Relaxed point defects in ZrInNiLi (F-43m)

Each is one defect in a periodic cell, named by the atoms that it adds and removes. Nearby atoms may have rearranged, and its site needn't be the most stable one. Unless it was free, the lattice is the bulk crystal's, which may come from another functional.

Li in place of one In atom (In12Li14Ni13Zr13, charge +2), relaxed in r2SCAN:
52
Lattice="9.4712 -3.1571 0 0 -9.4712 -3.1571 -3.1571 0 -9.4712" pbc="T T T"
Li 4.725 -11.049 -11.036
Ni -1.542 -7.916 -11.019
Li 1.523 -7.906 -11.013
Ni 4.737 -7.898 -11.026
Zr -0.004 -9.583 -9.478
In 3.148 -9.48 -9.482
Zr 6.344 -9.475 -9.467
Li -0.029 -6.32 -9.476
Zr 3.181 -6.328 -9.478
In 6.321 -6.321 -9.483
In 3.147 -3.174 -9.457
Zr -0.021 -3.086 -9.464
Ni 4.712 -11.051 -7.897
Li -1.527 -7.919 -7.936
Ni 1.554 -7.913 -7.918
Li 4.746 -7.919 -7.93
Ni 4.748 -4.755 -7.903
Ni -1.532 -4.748 -7.924
Li 1.528 -4.748 -7.941
Li -1.64 -1.591 -7.892
Ni 1.584 -1.593 -7.896
In -0.026 -9.484 -6.326
Zr 3.152 -9.455 -6.326
In 6.325 -9.497 -6.328
Zr -0.013 -6.314 -6.317
In 3.13 -6.314 -6.339
Zr 6.297 -6.338 -6.318
In -0.002 -3.193 -6.318
Zr 3.142 -3.168 -6.316
In 6.301 -3.16 -6.295
Li 4.749 -11.047 -4.758
Li 1.551 -7.906 -4.763
Ni 4.727 -7.892 -4.753
Li 4.7 -4.754 -4.763
Ni 7.889 -11.053 -4.726
Li 7.883 -7.908 -4.74
Ni 1.582 -4.762 -4.723
Ni 7.871 -4.763 -4.73
Li 1.591 -1.62 -4.721
Zr 0.004 -9.458 -3.156
In 3.161 -9.469 -3.16
Zr 6.305 -9.475 -3.157
Zr 3.142 -6.338 -3.187
In 6.306 -6.343 -3.151
Zr -0.003 -3.176 -3.154
Zr 6.3 -3.191 -3.154
In -0.003 -6.315 -3.137
In 3.143 -3.163 -3.15
Li 7.905 -4.751 -1.573
Li 1.617 -4.748 -1.561
Ni 4.721 -4.746 -1.567
Ni 1.572 -1.556 -1.59

Li in place of one In atom (In12Li14Ni13Zr13, charge +4), relaxed in r2SCAN:
52
Lattice="9.4712 -3.1571 0 0 -9.4712 -3.1571 -3.1571 0 -9.4712" pbc="T T T"
Zr -3.132 -9.444 -12.61
Li 4.688 -11.077 -11.055
Ni -1.541 -7.877 -11.004
Li 1.546 -7.877 -11.043
Ni 4.73 -7.894 -11.028
Zr 0.001 -9.559 -9.47
In 3.118 -9.469 -9.489
Zr 6.233 -9.491 -9.475
Li -0.008 -6.325 -9.505
Zr 3.226 -6.319 -9.478
In 6.335 -6.316 -9.498
In 3.139 -3.185 -9.461
Zr -0.004 -3.093 -9.489
Ni 4.702 -11.052 -7.898
Li -1.55 -7.911 -7.924
Ni 1.539 -7.886 -7.904
Li 4.728 -7.91 -7.897
Ni -1.542 -4.779 -7.922
Li 1.542 -4.766 -7.906
Ni 4.768 -4.757 -7.907
Li -1.591 -1.592 -7.892
Ni 1.559 -1.594 -7.896
In -0.032 -9.489 -6.319
Zr 3.133 -9.458 -6.327
In 6.315 -9.512 -6.323
Zr 6.333 -6.359 -6.337
In 3.138 -6.303 -6.337
In 0.016 -3.203 -6.319
Zr 3.149 -3.168 -6.317
In 6.312 -3.164 -6.294
Zr -0.009 -6.326 -6.237
Li 4.748 -11.049 -4.759
Li 1.564 -7.917 -4.758
Ni 4.731 -7.884 -4.769
Li 4.721 -4.763 -4.787
Ni 7.896 -11.058 -4.713
Li 7.883 -7.905 -4.716
Ni 1.575 -4.763 -4.727
Ni 7.877 -4.762 -4.749
Li 1.583 -1.624 -4.727
In 3.18 -9.459 -3.163
Zr 6.307 -9.477 -3.154
Zr 3.144 -6.318 -3.22
In 6.305 -6.334 -3.158
Zr -0.009 -3.172 -3.159
In 3.135 -3.166 -3.153
Zr 6.289 -3.2 -3.158
In -0.011 -6.312 -3.126
Li 1.581 -4.759 -1.571
Ni 4.713 -4.769 -1.564
Li 7.918 -4.734 -1.573
Ni 1.594 -1.549 -1.579

Li in place of one In atom (In12Li14Ni13Zr13, charge +3, atomic moments summing to 0.6 μB), relaxed in r2SCAN:
52
Lattice="9.4712 -3.1571 0 0 -9.4712 -3.1571 -3.1571 0 -9.4712" pbc="T T T"
Zr -3.145 -9.453 -12.619
Li 4.708 -11.059 -11.042
Ni -1.542 -7.901 -11.02
Li 1.538 -7.889 -11.032
Ni 4.737 -7.896 -11.029
Zr -0.002 -9.563 -9.48
In 3.135 -9.472 -9.487
Zr 6.294 -9.482 -9.469
Li -0.029 -6.318 -9.482
Zr 3.217 -6.324 -9.479
In 6.332 -6.321 -9.49
In 3.144 -3.184 -9.459
Zr -0.013 -3.101 -9.472
Ni 4.707 -11.05 -7.897
Li -1.543 -7.919 -7.923
Ni 1.551 -7.897 -7.912
Li 4.744 -7.915 -7.911
Ni -1.537 -4.764 -7.916
Li 1.538 -4.758 -7.922
Ni 4.759 -4.756 -7.904
Li -1.619 -1.591 -7.892
Ni 1.57 -1.595 -7.899
In -0.03 -9.483 -6.323
Zr 3.138 -9.456 -6.326
In 6.316 -9.505 -6.321
Zr -0.012 -6.32 -6.269
In 3.135 -6.307 -6.338
Zr 6.316 -6.342 -6.324
In 0.007 -3.197 -6.314
Zr 3.144 -3.165 -6.316
In 6.307 -3.161 -6.296
Li 4.745 -11.05 -4.754
Li 1.552 -7.912 -4.757
Ni 4.728 -7.888 -4.763
Li 4.709 -4.757 -4.775
Ni 7.891 -11.055 -4.721
Li 7.88 -7.905 -4.729
Ni 1.579 -4.763 -4.725
Ni 7.875 -4.758 -4.741
Li 1.586 -1.618 -4.724
In 3.167 -9.466 -3.163
Zr 6.306 -9.476 -3.156
Zr 3.141 -6.335 -3.213
In 6.306 -6.34 -3.155
Zr -0.007 -3.174 -3.159
In 3.139 -3.166 -3.152
Zr 6.29 -3.196 -3.155
In -0.009 -6.313 -3.133
Li 1.601 -4.753 -1.572
Ni 4.722 -4.763 -1.57
Li 7.914 -4.744 -1.577
Ni 1.581 -1.556 -1.586

Li in place of one In atom (In12Li14Ni13Zr13, charge +1, atomic moments summing to 0.6 μB), relaxed in r2SCAN:
52
Lattice="9.4712 -3.1571 0 0 -9.4712 -3.1571 -3.1571 0 -9.4712" pbc="T T T"
Zr -3.153 -9.468 -12.625
Li 4.716 -11.059 -11.044
Ni -1.567 -7.905 -11.038
Li 1.53 -7.887 -11.023
Ni 4.732 -7.896 -11.038
Zr -0.004 -9.524 -9.475
In 3.144 -9.479 -9.48
Zr 6.302 -9.481 -9.469
Li -0.016 -6.321 -9.481
Zr 3.177 -6.321 -9.477
In 6.32 -6.326 -9.483
In 3.147 -3.178 -9.463
Zr -0.006 -3.139 -9.475
Ni 4.714 -11.057 -7.897
Li -1.533 -7.896 -7.931
Ni 1.557 -7.898 -7.909
Li 4.733 -7.911 -7.92
Ni -1.554 -4.761 -7.914
Li 1.524 -4.773 -7.932
Ni 4.748 -4.751 -7.9
Li -1.606 -1.596 -7.898
Ni 1.568 -1.591 -7.894
In -0.018 -9.485 -6.32
Zr 3.142 -9.466 -6.326
In 6.315 -9.495 -6.322
Zr -0.011 -6.322 -6.292
In 3.141 -6.316 -6.33
Zr 6.313 -6.338 -6.323
In 0.001 -3.189 -6.316
Zr 3.145 -3.174 -6.324
In 6.31 -3.164 -6.301
Li 4.739 -11.057 -4.751
Ni 4.729 -7.893 -4.751
Li 4.717 -4.752 -4.757
Ni 7.889 -11.056 -4.724
Li 1.563 -7.906 -4.75
Li 7.879 -7.907 -4.737
Ni 1.58 -4.752 -4.728
Ni 7.883 -4.755 -4.739
Li 1.583 -1.612 -4.732
In 3.163 -9.474 -3.159
Zr 6.304 -9.475 -3.153
Zr 3.152 -6.324 -3.178
In 6.308 -6.333 -3.153
Zr -0.002 -3.175 -3.155
In 3.146 -3.166 -3.155
Zr 6.309 -3.176 -3.16
In -0.007 -6.315 -3.142
Li 1.61 -4.764 -1.562
Li 7.9 -4.754 -1.577
Ni 4.724 -4.748 -1.579
Ni 1.578 -1.567 -1.584

Zr in place of one Li atom (In13Li12Ni13Zr14, charge +3), loosely relaxed in r2SCAN:
52
Lattice="9.4712 -3.1571 0 0 -9.4712 -3.1571 -3.1571 0 -9.4712" pbc="T T T"
Li 4.752 -11.025 -11.072
Ni -1.608 -7.895 -11.053
Li 1.563 -7.903 -11.075
Ni 4.725 -7.89 -11.058
Zr 0.002 -9.467 -9.468
In 3.132 -9.47 -9.476
Zr 6.29 -9.469 -9.459
In -0.065 -6.365 -9.52
Zr 3.198 -6.372 -9.541
In 6.295 -6.313 -9.46
Zr 6.315 -3.163 -9.465
Zr -0.078 -3.097 -9.538
In 3.199 -3.099 -9.538
Ni 4.718 -11.049 -7.889
Li -1.615 -7.923 -7.901
Ni 1.557 -7.854 -7.895
Li 4.72 -7.924 -7.903
Ni -1.551 -4.731 -7.891
Ni 4.668 -4.737 -7.889
Li -1.605 -1.561 -7.894
Ni 1.564 -1.624 -7.891
Zr 1.579 -4.722 -7.848
In -0.015 -9.484 -6.321
Zr 3.133 -9.488 -6.32
In 6.289 -9.468 -6.315
Zr -0.088 -6.391 -6.251
Zr 6.292 -6.312 -6.328
In 6.309 -3.159 -6.32
Zr 3.227 -3.077 -6.253
In 3.199 -6.402 -6.248
In -0.092 -3.089 -6.238
Li 4.716 -11.031 -4.762
Ni 1.568 -4.728 -4.792
Ni 7.89 -11.037 -4.739
Li 1.567 -7.935 -4.715
Ni 4.733 -7.904 -4.722
Li 7.856 -7.893 -4.714
Li 4.731 -4.744 -4.736
Ni 7.861 -4.72 -4.73
Li 1.567 -1.581 -4.724
Zr 6.291 -9.455 -3.15
In -0.002 -6.309 -3.154
Zr 3.139 -6.301 -3.153
In 6.291 -6.305 -3.166
Zr 6.294 -3.166 -3.172
In 3.154 -9.463 -3.143
Zr -0.003 -3.162 -3.14
In 3.139 -3.173 -3.15
Li 1.533 -4.749 -1.582
Li 7.899 -4.743 -1.605
Ni 1.564 -1.565 -1.577
Ni 4.724 -4.734 -1.539

Zr in place of one Li atom (In13Li12Ni13Zr14, charge +2, atomic moments summing to 0.8 μB), loosely relaxed in r2SCAN:
52
Lattice="9.4712 -3.1571 0 0 -9.4712 -3.1571 -3.1571 0 -9.4712" pbc="T T T"
Li 4.748 -11.025 -11.067
Ni -1.606 -7.903 -11.057
Li 1.562 -7.907 -11.07
Ni 4.746 -7.912 -11.081
Zr -0.003 -9.474 -9.464
In 3.134 -9.465 -9.473
Zr 6.293 -9.465 -9.465
In -0.073 -6.371 -9.526
Zr 3.198 -6.367 -9.533
In 6.29 -6.313 -9.463
Zr 6.314 -3.166 -9.465
Zr -0.083 -3.1 -9.534
In 3.199 -3.098 -9.534
Ni 4.719 -11.037 -7.887
Li -1.616 -7.924 -7.906
Ni 1.548 -7.865 -7.883
Li 4.729 -7.92 -7.895
Ni -1.566 -4.726 -7.889
Zr 1.584 -4.745 -7.876
Ni 4.688 -4.726 -7.877
Li -1.604 -1.564 -7.895
Ni 1.559 -1.611 -7.888
In -0.018 -9.482 -6.318
Zr 3.134 -9.487 -6.319
In 6.294 -9.469 -6.316
Zr -0.09 -6.382 -6.258
Zr 6.302 -6.304 -6.319
In 6.308 -3.156 -6.315
Zr 3.22 -3.083 -6.256
In 3.207 -6.403 -6.242
In -0.087 -3.091 -6.242
Li 4.715 -11.032 -4.758
Ni 1.565 -4.732 -4.776
Ni 7.89 -11.038 -4.736
Li 1.565 -7.931 -4.718
Ni 4.737 -7.903 -4.718
Li 7.857 -7.894 -4.714
Li 4.735 -4.749 -4.732
Ni 7.854 -4.713 -4.722
Li 1.565 -1.581 -4.727
In 0.002 -6.315 -3.158
In 6.293 -6.306 -3.157
Zr -0.013 -3.155 -3.152
In 3.139 -3.171 -3.157
Zr 6.289 -3.16 -3.167
In 3.154 -9.466 -3.147
Zr 6.297 -9.458 -3.149
Zr 3.143 -6.306 -3.149
Li 1.528 -4.746 -1.594
Li 7.897 -4.736 -1.604
Ni 1.564 -1.564 -1.581
Ni 4.709 -4.722 -1.549

Zr in place of one Ni atom (In13Li13Ni12Zr14, charge +2, atomic moments summing to 1.3 μB), loosely relaxed in r2SCAN:
52
Lattice="9.4712 -3.1571 0 0 -9.4712 -3.1571 -3.1571 0 -9.4712" pbc="T T T"
Zr -1.596 -7.909 -11.068
Li 1.588 -7.908 -11.057
Li 4.728 -11.043 -11.04
Ni 4.699 -7.856 -11.042
In 3.163 -9.47 -9.47
Zr 3.173 -6.315 -9.471
In 6.323 -6.298 -9.475
Zr 0.018 -3.171 -9.477
In 3.16 -3.157 -9.473
Zr 6.21 -9.35 -9.351
In 0.05 -6.271 -9.422
Zr 0.127 -9.599 -9.348
Ni 4.697 -11.032 -7.856
Li -1.58 -7.914 -7.895
Ni 1.619 -7.898 -7.854
Ni 4.697 -4.771 -7.914
Ni -1.581 -4.689 -7.858
Li 1.616 -4.72 -7.894
Li -1.569 -1.592 -7.882
Ni 1.626 -1.612 -7.888
Li 4.674 -7.834 -7.848
In 0.013 -9.47 -6.308
Zr 3.181 -9.479 -6.341
In 6.318 -9.477 -6.309
Zr 0.004 -6.296 -6.334
In 3.145 -6.306 -6.32
Zr 6.305 -6.331 -6.321
In 0.004 -3.169 -6.321
Zr 3.138 -3.16 -6.311
In 6.242 -3.215 -6.26
Li 4.763 -11.097 -4.78
Ni 7.868 -11.057 -4.778
Li 1.595 -7.888 -4.771
Ni 4.786 -7.872 -4.784
Li 7.87 -7.869 -4.782
Ni 1.594 -4.69 -4.777
Li 4.751 -4.729 -4.769
Ni 7.904 -4.759 -4.696
Li 1.647 -1.644 -4.679
Zr 3.273 -6.211 -3.269
In 3.218 -9.536 -3.235
Zr 6.321 -9.47 -3.186
In 6.323 -6.326 -3.165
In -0.058 -6.239 -3.233
Zr -0.011 -3.131 -3.175
In 3.173 -3.168 -3.149
Zr 6.314 -3.176 -3.146
Li 7.846 -4.776 -1.619
Li 1.566 -4.73 -1.602
Ni 4.777 -4.704 -1.586
Ni 1.579 -1.62 -1.628
Zr 9.404 -3.226 -0.097

Zr in place of one Ni atom (In13Li13Ni12Zr14, charge +4), loosely relaxed in r2SCAN:
52
Lattice="9.4712 -3.1571 0 0 -9.4712 -3.1571 -3.1571 0 -9.4712" pbc="T T T"
Li 4.698 -11.053 -11.061
Zr -1.578 -7.875 -11.046
Li 1.615 -7.9 -11.046
Ni 4.696 -7.865 -11.046
In 3.165 -9.469 -9.464
Zr 3.182 -6.308 -9.467
In 6.322 -6.316 -9.474
Zr 0.018 -3.156 -9.467
In 3.149 -3.161 -9.479
Zr 0.104 -9.579 -9.367
Zr 6.241 -9.387 -9.376
In 0.056 -6.265 -9.411
Ni 4.709 -11.032 -7.861
Li -1.579 -7.912 -7.877
Ni 1.621 -7.908 -7.857
Li 4.675 -7.839 -7.855
Ni 4.704 -4.768 -7.919
Ni -1.593 -4.692 -7.855
Li 1.614 -4.715 -7.889
Li -1.577 -1.607 -7.881
Ni 1.62 -1.606 -7.889
In 0.009 -9.478 -6.315
Zr 3.181 -9.479 -6.337
In 6.318 -9.477 -6.31
Zr 0.002 -6.292 -6.321
In 3.143 -6.302 -6.317
Zr 6.302 -6.334 -6.326
In 0.003 -3.166 -6.316
Zr 3.137 -3.161 -6.31
In 6.254 -3.194 -6.281
Li 4.759 -11.09 -4.781
Ni 7.878 -11.065 -4.766
Li 1.575 -7.897 -4.79
Ni 4.782 -7.872 -4.778
Li 7.869 -7.863 -4.773
Ni 1.593 -4.698 -4.765
Li 4.766 -4.729 -4.783
Ni 7.902 -4.752 -4.707
Li 1.658 -1.645 -4.675
In 3.21 -9.517 -3.23
Zr 6.318 -9.469 -3.191
In 6.322 -6.322 -3.166
In -0.053 -6.243 -3.216
Zr 3.26 -6.24 -3.25
In 3.18 -3.173 -3.153
Zr -0.013 -3.126 -3.173
Zr 6.313 -3.178 -3.146
Li 7.837 -4.784 -1.621
Li 1.582 -4.707 -1.605
Ni 4.768 -4.706 -1.599
Ni 1.584 -1.614 -1.62
Zr 9.392 -3.246 -0.102

Zr in place of one Ni atom (In13Li13Ni12Zr14, charge -2, atomic moments summing to 2.6 μB), loosely relaxed in r2SCAN:
52
Lattice="9.4712 -3.1571 0 0 -9.4712 -3.1571 -3.1571 0 -9.4712" pbc="T T T"
Li 4.729 -11.047 -11.073
Li 1.558 -7.889 -11.054
Ni 4.677 -7.839 -11.057
Zr -1.582 -7.871 -11.05
In 3.145 -9.472 -9.481
Zr 3.147 -6.305 -9.468
In 6.3 -6.32 -9.473
Zr 0.015 -3.152 -9.472
In 3.146 -3.163 -9.475
Zr 0.069 -9.543 -9.384
Zr 6.227 -9.395 -9.387
In 0.056 -6.245 -9.399
Li -1.6 -7.899 -7.913
Li 4.68 -7.869 -7.868
Ni 4.673 -4.787 -7.888
Li 1.606 -4.716 -7.868
Li -1.587 -1.571 -7.904
Ni 1.614 -1.622 -7.903
Ni 4.678 -11.041 -7.847
Ni 1.616 -7.893 -7.85
Ni -1.587 -4.689 -7.848
In -0.011 -9.473 -6.32
Zr 3.153 -9.478 -6.321
In 6.305 -9.475 -6.32
Zr -0.011 -6.295 -6.322
In 3.137 -6.322 -6.31
Zr 6.296 -6.312 -6.326
In -0.003 -3.153 -6.324
Zr 3.156 -3.158 -6.31
In 6.232 -3.222 -6.253
Li 4.755 -11.083 -4.779
Ni 7.841 -11.054 -4.786
Ni 4.769 -7.891 -4.788
Li 7.847 -7.875 -4.787
Ni 1.571 -4.688 -4.785
Li 4.72 -4.746 -4.752
Li 1.559 -7.905 -4.734
Ni 7.883 -4.77 -4.7
Li 1.608 -1.62 -4.71
In 3.221 -9.548 -3.229
Zr 6.301 -9.47 -3.176
In 6.299 -6.324 -3.165
In -0.083 -6.235 -3.232
Zr 3.211 -6.24 -3.246
Zr -0.027 -3.155 -3.175
In 3.147 -3.166 -3.151
Zr 6.299 -3.172 -3.157
Li 7.846 -4.78 -1.617
Li 1.557 -4.745 -1.582
Ni 4.777 -4.682 -1.584
Ni 1.558 -1.617 -1.624
Zr 9.382 -3.24 -0.09

Zr in place of one Ni atom (In13Li13Ni12Zr14, charge +3, atomic moments summing to 0.7 μB), loosely relaxed in r2SCAN:
52
Lattice="9.4712 -3.1571 0 0 -9.4712 -3.1571 -3.1571 0 -9.4712" pbc="T T T"
Li 4.712 -11.051 -11.05
Zr -1.61 -7.887 -11.074
Li 1.603 -7.902 -11.049
Ni 4.699 -7.865 -11.042
In 3.171 -9.469 -9.464
Zr 3.173 -6.316 -9.468
In 6.322 -6.311 -9.475
Zr 0.015 -3.164 -9.468
In 3.156 -3.16 -9.475
In 0.046 -6.273 -9.422
Zr 0.122 -9.604 -9.346
Zr 6.234 -9.371 -9.35
Ni 4.702 -11.03 -7.857
Li -1.569 -7.926 -7.887
Ni 1.618 -7.9 -7.857
Li 4.672 -7.832 -7.85
Ni 4.699 -4.771 -7.92
Ni -1.586 -4.688 -7.854
Li 1.613 -4.72 -7.89
Li -1.575 -1.599 -7.877
Ni 1.621 -1.607 -7.89
In 0.013 -9.472 -6.312
Zr 3.178 -9.47 -6.342
In 6.321 -9.479 -6.315
Zr 0.004 -6.298 -6.33
In 3.144 -6.304 -6.318
Zr 6.302 -6.33 -6.321
In 0 -3.168 -6.316
Zr 3.135 -3.158 -6.312
In 6.245 -3.211 -6.262
Li 4.759 -11.093 -4.779
Ni 7.875 -11.06 -4.769
Li 1.585 -7.886 -4.775
Ni 4.786 -7.88 -4.778
Li 7.864 -7.86 -4.782
Ni 1.598 -4.689 -4.773
Li 4.76 -4.723 -4.775
Ni 7.9 -4.759 -4.696
Li 1.653 -1.642 -4.679
Zr 3.285 -6.198 -3.28
In 3.213 -9.529 -3.234
Zr 6.312 -9.471 -3.181
In 6.324 -6.325 -3.166
In -0.065 -6.224 -3.244
In 3.181 -3.167 -3.152
Zr -0.006 -3.128 -3.174
Zr 6.315 -3.178 -3.136
Li 7.84 -4.788 -1.622
Li 1.58 -4.719 -1.605
Ni 4.77 -4.705 -1.587
Ni 1.589 -1.615 -1.623
Zr 9.392 -3.252 -0.113

Zr in place of one Ni atom (In13Li13Ni12Zr14, charge +1, atomic moments summing to 1.9 μB), loosely relaxed in r2SCAN:
52
Lattice="9.4712 -3.1571 0 0 -9.4712 -3.1571 -3.1571 0 -9.4712" pbc="T T T"
Li 4.744 -11.057 -11.061
Li 1.58 -7.903 -11.054
Zr -1.566 -7.884 -11.039
Ni 4.69 -7.852 -11.049
In 3.162 -9.47 -9.475
Zr 3.181 -6.311 -9.469
In 6.321 -6.312 -9.478
Zr 0.022 -3.16 -9.472
In 3.158 -3.153 -9.474
Zr 0.127 -9.604 -9.353
In 0.073 -6.247 -9.403
Zr 6.197 -9.343 -9.348
Ni 4.697 -11.039 -7.853
Li -1.577 -7.902 -7.902
Ni 4.695 -4.774 -7.91
Ni -1.585 -4.68 -7.852
Li 1.626 -4.711 -7.888
Li -1.584 -1.583 -7.894
Ni 1.63 -1.613 -7.887
Ni 1.626 -7.905 -7.849
Li 4.669 -7.835 -7.841
In 0.008 -9.47 -6.32
Zr 3.177 -9.482 -6.341
In 6.318 -9.477 -6.309
Zr 0.005 -6.293 -6.326
In 3.144 -6.308 -6.318
Zr 6.306 -6.333 -6.322
In 0.002 -3.168 -6.32
Zr 3.144 -3.156 -6.31
In 6.254 -3.21 -6.27
Li 4.76 -11.089 -4.779
Ni 7.865 -11.055 -4.783
Li 1.583 -7.898 -4.75
Ni 4.784 -7.876 -4.785
Li 7.87 -7.875 -4.774
Ni 1.592 -4.686 -4.781
Li 4.758 -4.727 -4.773
Ni 7.899 -4.767 -4.698
Li 1.643 -1.647 -4.681
Zr 3.274 -6.212 -3.272
In 3.211 -9.53 -3.228
Zr 6.322 -9.473 -3.185
In 6.318 -6.329 -3.168
In -0.052 -6.249 -3.226
Zr -0.011 -3.134 -3.174
In 3.173 -3.17 -3.147
Zr 6.315 -3.172 -3.148
Li 7.841 -4.785 -1.632
Li 1.57 -4.738 -1.595
Ni 4.788 -4.697 -1.59
Ni 1.577 -1.625 -1.631
Zr 9.371 -3.264 -0.13

Zr in place of one Ni atom (In13Li13Ni12Zr14, charge -1, atomic moments summing to 2 μB), loosely relaxed in r2SCAN:
52
Lattice="9.4712 -3.1571 0 0 -9.4712 -3.1571 -3.1571 0 -9.4712" pbc="T T T"
Li 4.737 -11.049 -11.068
Li 1.549 -7.894 -11.053
Ni 4.677 -7.846 -11.056
Zr -1.591 -7.896 -11.046
In 3.145 -9.47 -9.48
Zr 3.161 -6.308 -9.47
In 6.303 -6.315 -9.474
Zr 0.01 -3.154 -9.473
In 3.15 -3.158 -9.477
Zr 0.084 -9.57 -9.376
Zr 6.209 -9.364 -9.372
In 0.055 -6.236 -9.396
Li -1.595 -7.894 -7.908
Ni 1.617 -7.898 -7.853
Ni 4.679 -4.777 -7.896
Li 1.609 -4.709 -7.878
Li -1.599 -1.577 -7.9
Ni 1.614 -1.615 -7.901
Ni 4.682 -11.041 -7.85
Li 4.667 -7.852 -7.845
Ni -1.593 -4.678 -7.845
In -0.01 -9.474 -6.323
Zr 3.155 -9.483 -6.323
In 6.306 -9.474 -6.315
Zr -0.009 -6.293 -6.324
In 3.132 -6.314 -6.316
Zr 6.292 -6.32 -6.317
In -0.009 -3.157 -6.324
Zr 3.144 -3.154 -6.313
In 6.239 -3.223 -6.256
Li 4.752 -11.085 -4.777
Ni 7.845 -11.055 -4.784
Ni 4.764 -7.888 -4.789
Li 7.856 -7.877 -4.781
Ni 1.569 -4.684 -4.788
Li 4.724 -4.739 -4.756
Li 1.564 -7.907 -4.747
Ni 7.882 -4.775 -4.695
Li 1.612 -1.633 -4.698
Zr 3.22 -6.234 -3.253
In 3.206 -9.537 -3.232
Zr 6.304 -9.47 -3.181
In 6.296 -6.329 -3.165
In -0.072 -6.243 -3.236
Zr -0.024 -3.155 -3.174
Zr 6.299 -3.171 -3.158
In 3.15 -3.17 -3.148
Li 7.843 -4.781 -1.629
Li 1.557 -4.744 -1.579
Ni 4.776 -4.688 -1.584
Ni 1.559 -1.621 -1.628
Zr 9.381 -3.243 -0.107

Ni in place of one Li atom (In13Li12Ni14Zr13, charge +1, atomic moments summing to 1.8 μB), relaxed in r2SCAN:
52
Lattice="9.4712 -3.1571 0 0 -9.4712 -3.1571 -3.1571 0 -9.4712" pbc="T T T"
Li 4.719 -11.06 -11.052
Ni -1.584 -7.889 -11.053
Li 1.573 -7.904 -11.051
Ni 4.733 -7.897 -11.051
Zr -0.02 -9.472 -9.471
In 3.152 -9.477 -9.47
Zr 6.302 -9.471 -9.475
In -0.021 -6.322 -9.481
Zr 3.136 -6.307 -9.457
In 6.301 -6.317 -9.476
Zr -0.007 -3.161 -9.465
In 3.154 -3.147 -9.478
Ni 4.73 -11.04 -7.885
Li -1.595 -7.894 -7.895
Ni 1.567 -7.885 -7.895
Li 4.719 -7.903 -7.901
Ni -1.576 -4.728 -7.892
Ni 1.559 -4.719 -7.913
Ni 4.717 -4.739 -7.887
Li -1.601 -1.585 -7.897
Ni 1.564 -1.586 -7.885
In -0.015 -9.463 -6.308
Zr 3.151 -9.469 -6.308
In 6.312 -9.473 -6.309
Zr 0.009 -6.298 -6.33
In 3.15 -6.322 -6.308
Zr 6.301 -6.318 -6.306
In -0.02 -3.153 -6.301
Zr 3.13 -3.173 -6.323
In 6.293 -3.154 -6.31
Li 4.724 -11.055 -4.745
Ni 7.879 -11.049 -4.726
Li 1.566 -7.9 -4.741
Ni 4.724 -7.887 -4.731
Li 7.885 -7.907 -4.735
Ni 1.578 -4.734 -4.729
Li 4.719 -4.734 -4.741
Ni 7.879 -4.734 -4.736
Li 1.573 -1.58 -4.734
In 3.145 -9.483 -3.158
Zr 6.306 -9.467 -3.157
In -0.013 -6.32 -3.161
Zr 3.151 -6.322 -3.155
Zr -0.01 -3.151 -3.155
In 3.148 -3.15 -3.151
Zr 6.311 -3.156 -3.159
In 6.306 -6.319 -3.145
Li 1.562 -4.74 -1.59
Ni 4.728 -4.729 -1.559
Li 7.882 -4.746 -1.58
Ni 1.559 -1.567 -1.584
Zr 9.466 -3.155 -0.001

Ni in place of one Zr atom (In13Li13Ni14Zr12, charge +1, atomic moments summing to 1.1 μB), relaxed in r2SCAN:
52
Lattice="9.4712 -3.1571 0 0 -9.4712 -3.1571 -3.1571 0 -9.4712" pbc="T T T"
Ni -3.105 -9.467 -12.541
Li 4.9 -11.242 -11.241
Ni -1.629 -7.941 -11.105
Li 1.571 -7.899 -11.058
Ni 4.745 -7.893 -11.042
Zr -0.002 -9.488 -9.497
In 3.18 -9.488 -9.474
Zr 6.291 -9.505 -9.482
In 6.323 -6.351 -9.466
In -0.02 -6.33 -9.486
Zr 3.165 -6.303 -9.513
In 3.114 -3.142 -9.483
Zr -0.032 -3.153 -9.448
Li -1.748 -1.427 -8.051
Ni 4.786 -4.69 -7.958
Ni 4.734 -11.044 -7.857
Li -1.581 -7.907 -7.887
Ni 1.59 -7.879 -7.914
Li 4.743 -7.887 -7.902
Ni -1.582 -4.767 -7.88
Li 1.573 -4.742 -7.917
Ni 1.585 -1.576 -7.886
In 0.005 -9.456 -6.366
In 6.332 -9.484 -6.308
Zr 3.148 -9.435 -6.308
Zr 0.041 -6.32 -6.309
In 3.16 -6.31 -6.319
Zr 6.334 -6.31 -6.303
In 6.299 -3.171 -6.304
In -0.016 -3.146 -6.331
Zr 3.155 -3.132 -6.32
Ni 7.957 -11.117 -4.676
Li 4.734 -11.044 -4.746
Ni 4.756 -7.893 -4.741
Li 7.91 -7.9 -4.745
Ni 1.589 -4.707 -4.74
Li 4.722 -4.73 -4.735
Ni 7.893 -4.727 -4.738
Li 1.568 -1.574 -4.743
Li 1.382 -8.098 -4.543
In 3.18 -9.493 -3.171
In -0.008 -6.286 -3.173
Zr 3.148 -6.312 -3.179
Zr 6.341 -9.471 -3.129
In 6.324 -6.307 -3.14
Zr 6.32 -3.198 -3.136
Zr -0.039 -3.13 -3.149
In 3.136 -3.139 -3.147
Li 1.563 -4.747 -1.589
Ni 4.696 -4.724 -1.58
Ni 1.506 -1.515 -1.521
Li 8.115 -4.515 -1.366
